Relaxed surfaces of N10Zr10O (P1)

Miller indices refer to the conventional cell with roughly a = 5.6 Å, b = 5.6 Å, c = 29.1 Å, alpha = 91.8°, beta = 86.3°, gamma = 120.0°. A slab's termination, or an adsorbate's site, needn't be the most stable one. Unless it was free, the lattice is the bulk crystal's, which may come from another functional.

A (1-21) slab (120 N, 12 O and 120 Zr atoms), relaxed in r2SCAN with the first 107 atoms held:
252
Lattice="9.6316 0 0 -3.2108 29.1439 0 0 0 28.096" pbc="T T F"
N 4.65 4.46 11.679
N 0 20.477 11.801
N 3.21 20.479 11.8
N 6.422 20.477 11.8
N 8.085 4.447 11.867
Zr 8.012 8.382 11.927
Zr 1.586 8.378 11.986
Zr 4.85 8.38 11.961
N 0.001 23.315 11.983
N 3.209 23.315 11.982
N 6.422 23.315 11.98
Zr 0.009 27.292 12.174
O 6.425 2.054 12.3
Zr 1.605 13.762 12.302
Zr 4.817 13.761 12.302
Zr 8.026 13.762 12.301
Zr 3.257 27.286 12.272
Zr 6.364 27.287 12.256
O 0.156 2.036 12.577
O 3.052 2.037 12.57
Zr -1.605 19.146 12.645
Zr 1.606 19.149 12.644
Zr 4.815 19.156 12.644
N -0.083 7.061 12.739
N 3.307 7.059 12.763
N 6.407 7.049 12.907
Zr 3.213 10.99 13.05
Zr 4.816 24.504 12.986
Zr -1.605 24.566 12.99
Zr 1.605 24.563 12.99
Zr -0.005 10.989 13.054
Zr 6.424 10.989 13.058
Zr 1.605 0.543 13.315
Zr 4.816 0.695 13.324
N 0 14.97 13.306
N 3.211 14.971 13.308
N 6.421 14.971 13.307
Zr 8.026 2.764 13.457
Zr 1.606 3.698 13.517
N 0 17.808 13.487
N 3.21 17.808 13.488
N 6.42 17.809 13.487
Zr 4.817 5.356 13.622
Zr 8.027 5.727 13.646
Zr 0 21.779 13.736
Zr 3.207 21.778 13.744
Zr 6.426 21.778 13.743
N 1.606 9.541 13.89
N 4.816 9.523 13.889
N 8.027 9.527 13.889
N 0 25.738 13.986
N 3.204 25.738 13.996
N 6.427 25.737 13.996
N 1.606 12.36 14.07
N 4.817 12.358 14.07
N 8.027 12.356 14.07
N 0.046 28.559 14.092
N 3.118 28.554 14.171
Zr -1.604 16.331 14.323
Zr 1.605 16.33 14.323
Zr 4.816 16.33 14.321
N 6.467 28.548 14.251
N 6.53 4.289 14.353
N -0.166 4.283 14.454
N 3.269 4.27 14.642
N -1.606 20.302 14.575
N 1.606 20.3 14.575
N 4.816 20.3 14.576
Zr 0.034 8.203 14.736
Zr 3.196 8.206 14.702
Zr 6.401 8.202 14.761
N -1.607 23.139 14.756
N 1.607 23.138 14.755
N 4.817 23.138 14.758
Zr 4.825 27.115 14.949
Zr -1.559 27.109 15.046
Zr 1.548 27.11 15.03
O 1.61 1.877 15.075
Zr 0.001 13.584 15.077
Zr 3.211 13.585 15.076
Zr 6.421 13.586 15.077
O 7.868 1.86 15.345
O 4.972 1.859 15.352
Zr -0.001 18.979 15.419
Zr 3.21 18.97 15.42
Zr 6.422 18.972 15.419
N 4.733 6.884 15.514
N 8.123 6.883 15.538
N 1.591 6.873 15.682
Zr 1.609 10.813 15.833
Zr 4.811 10.813 15.829
Zr 8.029 10.813 15.824
Zr 0 24.327 15.761
Zr 3.211 24.389 15.764
Zr 6.421 24.387 15.764
Zr 6.421 0.366 16.09
Zr 0.001 0.518 16.099
N -1.605 14.794 16.083
N 1.605 14.794 16.082
N 4.816 14.794 16.081
Zr 3.211 2.587 16.231
Zr 6.422 3.522 16.292
N -1.606 17.632 16.263
N 1.605 17.632 16.262
N 4.816 17.632 16.262
Zr 0.001 5.179 16.397
Zr 3.212 5.55 16.421
Zr -0.002 11.341 7.707
Zr 6.418 11.318 7.721
Zr 3.209 11.356 7.704
N 1.595 9.905 8.276
N 4.826 9.869 8.312
N 8.022 9.86 8.311
Zr -0.001 22.119 8.409
Zr 3.209 22.124 8.411
Zr 6.423 22.122 8.41
N 1.603 12.733 8.488
N 4.82 12.722 8.492
N 8.021 12.715 8.495
N -1.606 20.651 9.005
N 1.606 20.652 9.006
N 4.815 20.653 9.005
Zr 0.018 8.603 9.233
Zr 3.196 8.663 9.227
N -1.605 23.502 9.197
N 1.604 23.502 9.196
N 4.815 23.502 9.197
Zr 6.423 8.528 9.26
Zr -0.001 13.854 9.576
Zr 3.211 13.857 9.571
Zr 6.421 13.852 9.574
O 1.596 1.988 9.828
O 5.027 2.353 9.948
Zr -0.001 19.405 9.929
Zr 3.21 19.402 9.93
Zr 6.422 19.403 9.928
O 7.896 2.119 9.998
N 1.597 7.192 10.008
N 4.717 7.32 10.001
N 8.136 7.264 10.022
Zr 1.601 11.194 10.295
Zr 4.822 11.175 10.291
Zr 8.022 11.163 10.289
Zr -0.001 24.62 10.268
Zr 3.209 24.635 10.277
Zr 6.423 24.633 10.276
N -1.606 15.126 10.502
N 1.606 15.129 10.505
N 4.819 15.126 10.504
Zr 6.46 0.748 10.608
Zr 0.015 1.097 10.713
N -1.606 18.024 10.698
N 1.605 18.024 10.699
N 4.816 18.025 10.697
Zr 3.151 2.822 10.753
Zr 6.386 3.768 10.912
Zr -0.008 5.817 11.004
Zr 3.21 6.005 10.954
Zr -1.607 21.953 10.998
Zr 1.607 21.953 10.997
Zr 4.816 21.953 10.995
N 0.004 9.708 11.076
N 3.207 9.719 11.089
N 6.418 9.701 11.053
N -1.615 25.888 11.21
N 1.612 25.892 11.207
N 4.814 25.853 11.229
N -0.005 12.541 11.271
N 3.213 12.545 11.267
N 6.42 12.546 11.27
N 4.802 28.732 11.278
N 1.746 4.456 11.477
Zr 0 16.511 11.455
Zr 3.21 16.516 11.458
Zr 6.42 16.515 11.455
N -1.847 28.759 11.51
N 1.722 28.767 11.557
N 3.213 9.327 16.641
N 6.429 9.34 16.635
Zr -1.608 21.58 16.605
Zr 1.607 21.583 16.607
Zr 4.816 21.591 16.607
N 0.024 9.316 16.668
N 0 12.221 16.833
N 3.212 12.224 16.834
N 6.424 12.221 16.826
N -1.605 25.544 16.804
N 1.604 25.546 16.802
N 4.812 25.543 16.788
N 4.859 28.366 16.832
N 1.723 4.123 17.043
N -1.69 28.386 16.962
N 1.63 28.385 17.018
Zr 0 16.151 17.064
Zr 3.211 16.151 17.065
Zr 6.421 16.151 17.065
N 4.642 4.089 17.175
N 8.08 4.164 17.399
Zr 8.022 7.935 17.37
N 0 20.09 17.376
N 3.212 20.094 17.378
N 6.419 20.09 17.377
Zr 1.601 7.931 17.507
Zr 4.896 7.938 17.47
N 0.001 22.987 17.543
N 3.218 23.006 17.557
N 6.409 22.998 17.555
Zr 0.002 26.936 17.741
O 6.355 1.668 17.814
Zr 1.606 13.477 17.789
Zr 4.816 13.474 17.788
Zr 8.027 13.473 17.787
Zr 3.248 26.937 17.771
Zr 6.368 26.919 17.759
O 0.116 1.561 18.05
N 3.337 6.772 18.145
Zr -1.605 18.707 18.131
Zr 1.606 18.708 18.131
Zr 4.815 18.709 18.13
O 2.984 1.753 18.229
N -0.076 6.697 18.154
N 6.485 6.895 18.538
Zr -1.603 24.262 18.499
Zr 1.602 24.279 18.507
Zr 4.814 24.267 18.515
Zr 1.545 0.183 18.803
Zr 4.845 0.312 18.795
N 0 14.599 18.865
N 3.211 14.599 18.865
N 6.421 14.597 18.867
Zr 8.055 2.632 18.96
Zr 1.753 3.548 19.045
Zr 4.851 4.99 19.111
N 3.21 17.45 19.051
N 6.421 17.449 19.051
N 0 17.45 19.05
Zr 8.094 5.434 19.241
Zr -1.604 15.975 19.648
Zr 1.605 15.979 19.649
Zr 4.816 15.977 19.648
N 0.001 25.347 19.568
N 3.218 25.403 19.588
N 6.408 25.376 19.6
N 6.624 4.019 19.687
N 0.02 28.225 19.692
N 3.063 28.202 19.718
N -0.187 3.865 19.816
N -3.094 28.112 19.778
N 3.261 4.289 20.015
Zr 4.801 26.961 20.275
Zr -1.58 26.689 20.379
Zr 1.563 26.75 20.363

A (-211) slab (120 N, 12 O and 120 Zr atoms), relaxed in r2SCAN with the first 133 atoms held:
252
Lattice="9.6314 0 0 4.8139 29.452 0 0 0 29.4929" pbc="T T F"
Zr 3.211 1.061 11.727
Zr 4.815 17.121 11.983
Zr 8.024 17.121 11.983
Zr 11.236 17.122 11.985
Zr 9.625 22.6 12.048
Zr 12.845 22.6 12.047
Zr 6.42 22.601 12.055
O 1.765 2.619 12.328
O 4.66 2.618 12.323
Zr 3.23 8.988 12.313
Zr 9.596 8.992 12.338
Zr 6.435 8.997 12.371
Zr 4.814 25.444 12.535
Zr 8.025 25.446 12.535
Zr 11.235 25.385 12.545
O 8.022 2.661 12.595
N 4.814 13.191 12.611
N 8.025 13.193 12.611
N 11.235 13.19 12.611
N 3.21 18.672 12.675
N 6.42 18.672 12.674
N 9.63 18.672 12.675
N 6.362 5.086 12.802
N 9.798 5.115 12.987
Zr 9.686 28.224 13.008
Zr 12.793 28.222 12.992
N 3.101 5.131 13.088
N 4.814 10.386 13.057
N 8.025 10.403 13.055
N 11.236 10.389 13.057
N 3.21 15.864 13.123
N 6.419 15.864 13.122
N 9.63 15.864 13.123
Zr 6.41 28.237 13.088
Zr 4.815 20.085 13.389
Zr 8.024 20.083 13.389
Zr 11.235 20.092 13.386
N 9.586 0.278 13.647
N 3.304 0.29 13.727
Zr 4.816 6.262 13.714
Zr 1.605 6.629 13.656
Zr 3.207 11.923 13.746
N 6.419 24.296 13.655
N 9.629 24.296 13.658
N 12.842 24.296 13.657
N 6.375 0.302 13.805
Zr 6.417 11.925 13.756
Zr 9.635 11.924 13.751
Zr 8.026 4.622 13.976
Zr 1.606 3.697 14.122
N 6.42 21.489 14.103
N 9.629 21.488 14.104
N 12.841 21.488 14.104
Zr 4.814 14.756 14.238
Zr 8.025 14.755 14.238
Zr 11.235 14.754 14.239
N 4.808 26.955 14.167
N 8.031 26.955 14.167
N 11.235 26.957 14.178
N 3.223 8.016 14.268
Zr 4.817 1.649 14.448
N 6.323 8.038 14.41
N 9.713 8.042 14.433
Zr 8.027 1.499 14.473
Zr 3.208 17.559 14.729
Zr 6.42 17.56 14.73
Zr 9.631 17.559 14.729
Zr 4.809 23.037 14.794
Zr 8.029 23.037 14.792
Zr 11.236 23.038 14.801
O 6.581 3.057 15.074
O 9.476 3.056 15.069
Zr 1.619 9.435 15.117
Zr 4.781 9.429 15.083
Zr 8.045 9.425 15.058
O 3.207 3.099 15.341
Zr 6.419 25.822 15.29
Zr 9.63 25.881 15.281
Zr 12.84 25.884 15.28
N 3.209 13.631 15.356
N 6.419 13.627 15.357
N 9.63 13.628 15.357
N 4.814 19.109 15.42
N 8.026 19.109 15.421
N 11.235 19.109 15.42
N 1.547 5.524 15.548
N 4.982 5.552 15.733
Zr 7.978 28.659 15.737
N 7.917 5.568 15.834
N 3.209 10.841 15.801
N 6.42 10.827 15.803
N 9.63 10.823 15.803
Zr 4.871 28.662 15.753
Zr 11.226 28.674 15.834
N 4.814 16.302 15.869
N 8.026 16.301 15.869
N 11.235 16.302 15.868
Zr 6.42 20.53 16.132
Zr 9.631 20.523 16.135
Zr 12.84 20.521 16.135
N 4.771 0.715 16.393
Zr 6.421 7.066 16.402
N 4.813 24.734 16.404
N 8.026 24.733 16.402
N 11.234 24.734 16.401
N 8.119 0.728 16.473
Zr 9.632 6.699 16.46
Zr 4.819 12.362 16.496
Zr 8.022 12.361 16.492
Zr 11.233 12.363 16.501
N 1.56 0.74 16.551
Zr 3.21 5.059 16.721
N 4.813 21.925 16.85
N 11.235 21.927 16.849
Zr 6.421 4.135 16.868
N 8.025 21.925 16.85
N 6.419 27.394 16.923
N 9.624 27.393 16.913
N 12.847 27.393 16.913
N 8.039 8.454 17.014
Zr 3.209 15.193 16.984
Zr 6.42 15.192 16.985
Zr 9.63 15.193 16.984
Zr 3.211 1.936 17.218
Zr 9.633 2.087 17.194
N 1.507 8.476 17.156
N 4.897 8.48 17.179
Zr 4.815 17.996 17.475
Zr 8.024 17.996 17.475
Zr 11.235 17.997 17.476
Zr 6.42 23.476 17.546
Zr 9.625 23.475 17.539
Zr 12.845 23.475 17.538
Zr 9.644 27.305 7.734
Zr 12.8 27.294 7.735
Zr 6.402 27.579 7.8
N 8.152 28.797 8.212
N 14.291 28.783 8.194
N 11.2 28.851 8.263
N 4.815 26.062 8.635
N 8.003 26.057 8.638
N 11.225 26.009 8.657
Zr 4.799 0.697 9.034
Zr 8.022 0.667 9.038
Zr 1.478 2.979 9.172
O 6.427 2.053 9.441
Zr 3.209 16.71 9.45
Zr 6.42 16.708 9.451
Zr 9.631 16.708 9.452
O 9.416 2.12 9.739
O 3.259 2.232 9.795
Zr 6.411 25.054 9.819
Zr 9.63 25.051 9.834
Zr 12.83 25.054 9.839
N 4.814 18.238 9.909
N 8.025 18.237 9.909
N 11.236 18.239 9.91
N 1.627 4.654 10.12
Zr 4.849 27.795 10.31
Zr 7.972 27.774 10.293
Zr 11.225 27.776 10.328
N 5.145 4.701 10.358
N 4.814 15.404 10.367
N 8.025 15.403 10.366
N 11.236 15.404 10.367
N 7.979 4.87 10.509
Zr 3.21 19.581 10.72
Zr 6.42 19.582 10.721
Zr 9.63 19.58 10.72
N 4.823 23.901 10.917
N 8.01 23.904 10.916
N 11.232 23.886 10.928
N 9.576 29.273 10.911
Zr 9.683 5.822 11.041
Zr 6.434 6.235 11.004
N 12.917 29.321 10.954
Zr 6.61 3.353 11.055
N 6.37 29.319 11.087
Zr 3.461 4.191 11.289
N 8.015 7.808 11.411
N 4.816 21.02 11.365
N 8.023 21.021 11.365
N 11.236 21.018 11.367
N 6.414 26.498 11.405
N 9.623 26.49 11.394
N 12.839 26.498 11.396
Zr 3.208 14.379 11.553
Zr 6.42 14.375 11.555
Zr 9.63 14.377 11.554
Zr 9.626 1.254 11.75
N 1.48 7.664 11.773
N 4.919 7.664 11.794
O 4.588 3.514 17.58
O 1.675 3.194 17.788
Zr 3.243 9.831 17.781
Zr 9.57 9.816 17.839
Zr 6.477 9.868 17.844
Zr 4.813 26.226 17.966
Zr 8.025 26.225 17.968
Zr 11.236 26.208 17.972
O 8.081 3.471 18.1
N 4.822 14.083 18.121
N 8.027 14.085 18.12
N 11.235 14.082 18.122
N 3.211 19.586 18.146
N 6.42 19.588 18.148
N 9.629 19.587 18.148
N 6.44 5.91 18.365
N 3.245 6.216 18.482
N 9.739 6.163 18.474
N 4.811 11.267 18.57
N 8.042 11.274 18.611
N 11.25 11.269 18.563
N 3.213 16.718 18.606
N 6.425 16.713 18.61
N 9.628 16.714 18.609
Zr 4.814 21.024 18.807
Zr 8.025 21.022 18.808
Zr 11.236 21.027 18.806
Zr 1.659 7.444 19.023
Zr 4.853 7.391 19.018
Zr 8.166 5.231 19.128
Zr 3.218 12.829 19.216
Zr 6.432 12.802 19.226
Zr 9.634 12.809 19.223
N 6.42 25.189 19.159
N 9.63 25.19 19.157
N 12.84 25.19 19.157
N 6.42 22.359 19.624
N 9.629 22.357 19.623
N 12.841 22.357 19.624
Zr 4.817 15.553 19.679
Zr 8.031 15.55 19.677
Zr 11.24 15.553 19.681
N 3.245 8.881 19.872
N 6.341 9.007 19.867
N 9.752 9.036 19.871
Zr 4.813 23.885 20.077
Zr 8.026 23.885 20.077
Zr 11.235 23.879 20.077
Zr 8.041 10.268 20.505
Zr 4.823 10.374 20.514
Zr 11.26 10.391 20.506
N 3.218 14.544 20.869
N 6.432 14.524 20.862
N 9.631 14.528 20.867
N 3.229 11.737 21.333
N 6.441 11.702 21.318
N 9.639 11.703 21.312
Zr 4.821 13.244 21.776
Zr 8.038 13.209 21.766
Zr 11.249 13.25 21.775

A (112) slab (120 N, 12 O and 120 Zr atoms), relaxed in r2SCAN with the first 135 atoms held:
252
Lattice="9.6317 0 0 -1.6067 29.4521 0 0 0 29.491" pbc="T T F"
Zr 6.401 7.238 11.688
Zr 6.419 20.851 11.946
Zr 1.604 15.371 12.016
Zr 4.816 15.371 12.017
Zr 8.025 15.372 12.017
Zr -0.006 20.849 11.955
Zr 3.214 20.85 11.954
N 4.732 5.854 12.312
N 8.122 5.851 12.336
Zr 4.815 28.763 12.274
Zr 8.026 28.914 12.298
N 1.591 5.828 12.478
Zr -0.001 12.568 12.509
Zr 3.209 12.568 12.508
Zr 6.419 12.566 12.509
Zr 3.211 1.509 12.624
N 1.604 19.3 12.644
N 4.814 19.3 12.642
N 8.026 19.302 12.643
N -0.007 24.767 12.579
N 3.216 24.767 12.579
N 6.42 24.769 12.569
Zr 6.421 2.434 12.771
N 6.467 27.567 12.941
Zr 0 4.074 13.033
Zr 1.606 9.736 13
Zr 4.809 9.736 12.996
Zr 8.028 9.737 12.991
N -0.093 27.554 13.019
Zr 3.21 4.441 13.091
N 1.604 22.108 13.092
N 4.812 22.108 13.091
N 8.026 22.109 13.089
N 3.256 27.542 13.099
Zr -0.002 17.896 13.357
Zr 3.21 17.898 13.359
Zr 6.421 17.905 13.358
N 1.603 13.676 13.623
N 4.815 13.676 13.623
N 8.026 13.676 13.624
N 1.713 2.944 13.659
N -0.001 8.198 13.689
N 3.209 8.201 13.69
N 6.42 8.216 13.692
Zr 1.614 26.049 13.658
Zr 7.969 26.036 13.738
N 4.648 2.927 13.759
Zr 4.862 26.034 13.754
N 8.085 2.897 13.944
N -0.002 11.003 14.136
N 3.209 11.002 14.136
N 6.419 11.005 14.137
N 1.604 16.484 14.07
N 4.815 16.484 14.071
N 8.026 16.484 14.072
O 6.424 0.474 14.152
Zr 6.419 23.197 14.202
Zr -0.001 23.258 14.212
Zr 3.209 23.256 14.211
O 0.156 0.43 14.425
O 3.051 0.431 14.418
Zr 1.585 6.8 14.433
Zr 4.849 6.804 14.409
Zr 8.011 6.809 14.375
Zr 1.603 20.413 14.692
Zr 4.81 20.412 14.7
Zr 8.03 20.412 14.699
Zr 0 14.934 14.763
Zr 3.209 14.934 14.763
Zr 6.42 14.934 14.761
Zr -0.001 28.326 15.019
Zr 3.21 28.476 15.044
N -0.084 5.416 15.058
N 3.307 5.414 15.082
N 6.407 5.391 15.223
Zr 1.603 12.129 15.255
Zr 4.815 12.13 15.254
Zr 8.025 12.13 15.254
N 1.604 24.332 15.314
N 4.808 24.33 15.324
N 8.031 24.33 15.325
Zr 8.027 1.072 15.37
N -0.002 18.862 15.388
N 3.21 18.864 15.389
N 6.42 18.862 15.389
Zr 1.605 1.996 15.517
Zr -0.007 9.299 15.742
Zr 3.212 9.299 15.737
Zr 6.422 9.298 15.746
N 1.651 27.13 15.687
Zr 4.815 3.636 15.779
Zr 8.025 4.003 15.837
N -0.004 21.67 15.836
N 3.21 21.671 15.835
N 6.42 21.67 15.838
N 4.723 27.116 15.765
N 8.072 27.104 15.845
Zr 1.605 17.467 16.104
Zr 4.814 17.458 16.103
Zr 8.025 17.46 16.104
N 6.529 2.506 16.405
N 1.604 7.778 16.438
N 4.814 7.76 16.435
N 8.025 7.764 16.436
N -0.001 13.239 16.369
N 3.21 13.238 16.37
N 6.419 13.239 16.369
Zr 6.43 25.612 16.403
N 9.464 2.489 16.504
Zr 0.046 25.596 16.5
Zr 3.153 25.599 16.483
N 3.269 2.46 16.69
N 0 16.047 16.816
N 3.21 16.046 16.817
N 6.42 16.047 16.816
O 1.608 0.036 16.898
N 1.603 10.568 16.882
N 4.814 10.565 16.882
N 8.024 10.564 16.882
Zr 1.604 22.759 16.948
Zr 4.814 22.821 16.958
Zr 8.025 22.818 16.957
Zr 3.195 6.372 17.121
Zr 0.034 6.366 17.155
Zr 6.401 6.362 17.179
O 3.365 29.445 17.171
O 6.26 29.445 17.164
Zr -0.006 19.974 17.446
Zr 3.214 19.974 17.445
Zr 6.419 19.976 17.438
Zr 1.604 14.496 17.507
Zr 4.815 14.496 17.508
Zr 8.024 14.497 17.509
Zr 4.815 27.888 17.765
Zr 8.026 28.038 17.79
Zr 1.593 10.589 7.725
Zr 4.808 10.624 7.713
Zr 8.013 10.631 7.714
N -0.007 9.081 8.177
N 3.19 9.08 8.172
N 6.402 9.117 8.154
N -0.001 11.906 8.625
N 3.198 11.903 8.629
N 6.412 11.922 8.622
Zr 1.59 7.646 8.987
Zr 4.806 7.753 8.972
Zr 8.006 7.769 8.977
Zr 1.603 21.253 9.415
Zr 4.813 21.261 9.417
Zr 8.027 21.259 9.416
N 6.388 6.262 9.619
N -0.12 6.414 9.618
N 3.292 6.386 9.622
Zr 1.598 12.927 9.816
Zr 4.812 12.931 9.813
Zr 8.022 12.931 9.812
N -0.002 19.732 9.868
N 3.21 19.732 9.87
N 6.419 19.734 9.869
Zr -0.004 10.186 10.268
Zr 3.199 10.179 10.265
Zr 6.413 10.208 10.272
N -0.001 22.564 10.336
N 3.209 22.565 10.335
N 6.42 22.564 10.333
Zr 1.466 2.609 10.365
Zr 4.78 4.771 10.476
Zr 7.972 4.822 10.471
Zr 1.603 18.401 10.686
Zr 4.813 18.398 10.685
Zr 8.027 18.399 10.685
N 1.589 8.65 10.881
N 4.816 8.647 10.917
N 8.017 8.649 10.923
N -0.001 14.091 10.883
N 3.206 14.089 10.883
N 6.416 14.093 10.887
N -0.108 3.54 11.018
N 6.387 3.593 11.01
N 3.193 3.29 11.127
N -0.002 16.961 11.345
N 3.21 16.962 11.344
N 6.419 16.963 11.346
O 1.551 0.849 11.392
N 1.602 11.46 11.373
N 4.808 11.459 11.371
N 8.025 11.458 11.37
Zr 1.603 23.582 11.52
Zr 4.814 23.6 11.525
Zr 8.026 23.601 11.526
Zr 3.155 7.243 11.648
O 7.957 0.568 11.704
Zr 0.061 7.189 11.653
O 5.044 0.889 11.911
N 4.711 5.038 17.697
N 8.149 5.04 17.718
Zr -0.001 11.751 17.939
Zr 3.208 11.751 17.938
Zr 6.42 11.753 17.939
N 1.615 5.184 18.08
N 1.604 18.391 18.125
N 4.817 18.396 18.127
N 8.023 18.394 18.126
N 0 23.869 18.099
N 3.216 23.863 18.098
N 6.425 23.867 18.089
Zr 6.168 1.563 18.202
Zr 3.014 0.722 18.435
N 6.465 26.682 18.418
Zr -0.054 3.192 18.452
Zr 3.197 3.606 18.488
N 1.608 21.257 18.564
N 4.83 21.277 18.575
N 8.016 21.273 18.575
N 3.264 26.644 18.583
N -0.073 26.684 18.553
Zr -0.001 16.954 18.772
Zr 3.21 16.954 18.772
Zr 6.42 16.958 18.771
N 1.65 2.242 18.985
N 4.484 2.073 19.133
N 1.604 12.778 19.126
N 4.815 12.779 19.125
N 8.024 12.779 19.126
Zr 1.615 25.146 19.167
Zr 4.868 25.144 19.201
Zr 7.992 25.156 19.192
N 8.004 2.024 19.373
N 1.604 15.613 19.582
N 4.815 15.613 19.582
N 8.025 15.613 19.583
Zr 0.01 22.421 19.654
Zr 3.21 22.423 19.659
Zr 6.428 22.422 19.674
O 4.762 29.054 19.701
O -1.39 28.934 19.775
Zr -0.001 14.083 20.041
Zr 3.209 14.083 20.041
Zr 6.42 14.085 20.041
O 1.597 28.872 20.051
Zr 8.15 0.35 20.322
Zr 0.009 27.482 20.473
Zr 3.229 27.519 20.46
N 1.615 23.376 20.837
N 4.837 23.424 20.856
N 8.025 23.425 20.861
N 1.642 26.216 21.237
N 8.182 26.144 21.309
N 4.689 26.164 21.282
Zr 6.436 24.944 21.697
Zr 0.041 24.654 21.764
Zr 3.196 24.673 21.762
